Relaxed structures: Imm2 Cu2GeTe3(101) on F-43m ZnS(111)A

1 cell of Cu2GeTe3(101) on 4 of ZnS(111)A, with [1-1-1] along [10-1]; the film is strained by +4.5% and +4.4% in the plane and −2.8% along its normal. The learned potential PET-MAD placed the film on the substrate, for up to three pairs of terminations. DFT then relaxed up to 6 Å on each side of the interface, with the rest of the substrate held and the rest of the film rigid, and the same atoms of each slab alone.

The interface (8 Cu, 4 Ge, 32 S, 12 Te and 32 Zn atoms), relaxed in r2SCAN+rVV10:
88
Lattice="7.595 0 0 -3.7975 6.5775 0 0 0 50.4" pbc="T T F"
S 1.9 1.062 7.123
S -0.032 4.409 7.126
S 3.834 4.409 7.124
Zn -1.897 5.488 7.998
Zn 0.385 2.419 8.058
Zn 3.415 2.419 8.055
Zn 1.9 5.043 8.056
S -0.017 2.185 10.321
S 3.81 2.186 10.32
S -1.898 5.483 10.343
S 1.898 5.5 10.32
Zn -1.901 3.311 11.1
Zn 1.896 3.291 11.112
Zn -3.78 6.568 11.1
Zn -0.018 6.57 11.099
S 0 0 13.429
S 3.798 0 13.429
S -1.899 3.289 13.429
S 1.899 3.289 13.429
Zn 1.899 1.096 14.204
Zn 5.696 1.096 14.204
Zn 0 4.385 14.204
Zn 3.797 4.385 14.204
S 1.899 1.096 16.529
S 5.696 1.096 16.529
S 0 4.385 16.529
S 3.797 4.385 16.529
Zn 0 2.192 17.305
Zn 3.797 2.192 17.305
Zn -1.899 5.481 17.305
Zn 1.899 5.481 17.305
S 0 2.192 19.63
S 3.797 2.192 19.63
S -1.899 5.481 19.63
S 1.899 5.481 19.63
Zn 0 0 20.405
Zn 3.798 0 20.405
Zn -1.899 3.289 20.405
Zn 1.899 3.289 20.405
S 0 0 22.731
S 3.798 0 22.731
S -1.899 3.289 22.731
S 1.899 3.289 22.731
Zn 1.899 1.096 23.506
Zn 5.696 1.096 23.506
Zn 0 4.385 23.506
Zn 3.797 4.385 23.506
S 1.916 1.08 25.827
S 5.718 1.09 25.83
S -0.002 4.373 25.838
S 3.749 4.407 25.82
Zn 3.821 2.209 26.538
Zn 0.024 2.18 26.614
Zn -1.92 5.45 26.573
Zn 1.862 5.495 26.667
S 3.87 2.261 28.842
S 0.076 2.159 28.939
S -1.979 5.395 28.888
S 1.786 5.534 29.027
Zn 3.609 0.094 29.614
Zn 1.969 3.315 29.677
Zn 3.759 6.541 29.746
Zn -1.809 3.235 29.795
Ge 2.645 0.696 31.818
S 2.3 3.01 31.986
Te 0.18 0.026 32.398
Te -1.579 3.011 32.429
Cu 0.596 4.124 32.809
Cu 3.868 4.162 33.106
Te 0.569 6.484 33.562
Ge 3.712 4.106 35.499
Cu -0.055 6.383 36.008
Cu -0.084 2.011 36.288
Te -2.591 6.372 36.522
Te 4.992 2.005 36.649
Te 1.201 4.184 36.596
Cu 5.019 1.984 39.167
Cu 1.187 4.187 39.15
Ge -2.659 6.261 39.207
Te 2.476 2.002 39.862
Te -1.295 4.082 39.978
Te 2.364 6.348 39.969
Cu -1.376 4.112 42.548
Cu 2.416 6.306 42.542
Ge 2.408 1.901 42.578
Te -0.144 1.924 43.301
Te 3.686 4.12 43.276
Te -0.095 6.28 43.31

The strained slab of Imm2 Cu2GeTe3(101) alone (8 Cu, 4 Ge and 12 Te atoms), relaxed in r2SCAN+rVV10:
24
Lattice="7.595 0 0 -3.7975 6.5775 0 0 0 25.6" pbc="T T F"
Ge 2.447 1.972 7.183
Cu -1.306 4.193 8.231
Cu 2.45 6.407 8.231
Te -0.042 1.999 8.326
Te -0.083 6.41 8.329
Te 3.735 4.202 8.389
Cu -0.105 1.969 10.888
Cu -0.082 6.347 10.891
Ge 3.648 4.056 11.024
Te 1.059 4.153 11.739
Te -2.599 6.395 11.659
Te 5.024 1.866 11.751
Cu 4.97 1.941 14.292
Cu 1.138 4.143 14.276
Ge -2.709 6.217 14.332
Te 2.427 1.959 14.987
Te -1.344 4.039 15.104
Te 2.314 6.304 15.094
Ge 2.358 1.857 17.703
Cu -1.425 4.069 17.673
Cu 2.367 6.263 17.667
Te -0.193 1.88 18.426
Te 3.637 4.076 18.401
Te -0.144 6.237 18.435

The interface (8 Cu, 4 Ge, 32 S, 12 Te and 32 Zn atoms), relaxed in r2SCAN+rVV10:
88
Lattice="7.595 0 0 -3.7975 6.5775 0 0 0 50.4" pbc="T T F"
Zn -0.002 6.574 7.266
S 3.798 4.388 7.999
S 1.969 1.057 8.083
S 5.622 1.058 8.076
S 0.003 4.468 8.096
Zn -0.002 2.191 8.667
Zn 3.796 2.352 8.979
Zn -2.036 5.405 8.984
Zn 2.04 5.409 8.982
S 0 2.194 11.074
S 3.797 2.2 11.277
S -1.904 5.479 11.283
S 1.905 5.481 11.279
Zn 0.001 0.033 11.993
Zn 3.798 0.003 12
Zn -1.873 3.274 11.992
Zn 1.873 3.276 11.991
S 0 0 14.319
S 3.798 0 14.319
S -1.899 3.289 14.319
S 1.899 3.289 14.319
Zn 1.899 1.096 15.094
Zn 5.696 1.096 15.094
Zn 0 4.385 15.094
Zn 3.797 4.385 15.094
S 1.899 1.096 17.419
S 5.696 1.096 17.419
S 0 4.385 17.419
S 3.797 4.385 17.419
Zn 0 2.192 18.195
Zn 3.797 2.192 18.195
Zn -1.899 5.481 18.195
Zn 1.899 5.481 18.195
S 0 2.192 20.52
S 3.797 2.192 20.52
S -1.899 5.481 20.52
S 1.899 5.481 20.52
Zn 0 0 21.295
Zn 3.798 0 21.295
Zn -1.899 3.289 21.295
Zn 1.899 3.289 21.295
S 0 0 23.621
S 3.798 0 23.621
S -1.899 3.289 23.621
S 1.899 3.289 23.621
Zn 1.899 1.096 24.396
Zn 5.696 1.096 24.396
Zn 0 4.385 24.396
Zn 3.797 4.385 24.396
S 1.872 1.126 26.719
S 5.691 1.069 26.72
S 0.008 4.39 26.725
S 3.844 4.374 26.715
Zn -0.042 2.201 27.526
Zn 3.795 2.176 27.451
Zn 1.944 5.448 27.479
Zn -1.874 5.519 27.511
S -0.125 2.122 29.848
S 3.843 2.152 29.826
S 1.969 5.376 29.804
S -1.945 5.61 29.81
Zn 1.829 3.165 30.337
Zn 0.045 6.455 30.544
Zn -1.872 3.443 30.555
Ge 3.61 6.414 31.529
Cu 3.546 2.068 32.391
Cu -0.25 4.353 32.914
Te 1.085 2.167 33.104
Te 4.814 4.229 33.063
Te 1.077 6.535 33.087
Cu -2.495 4.329 35.633
Cu 5.011 0.001 35.672
Ge 1.245 2.104 35.718
Te 6.25 2.156 36.45
Te 2.569 4.436 36.377
Te -1.248 6.459 36.469
Cu 6.3 2.198 38.991
Ge 2.454 4.272 39.047
Cu -1.261 6.573 39.008
Te -0.005 0.014 39.703
Te 3.818 2.094 39.819
Te -0.118 4.359 39.81
Cu 3.737 2.124 42.389
Cu -0.065 4.318 42.382
Ge 3.723 6.49 42.419
Te 1.204 2.131 43.116
Te 1.172 6.513 43.142
Te 5.019 4.292 43.151
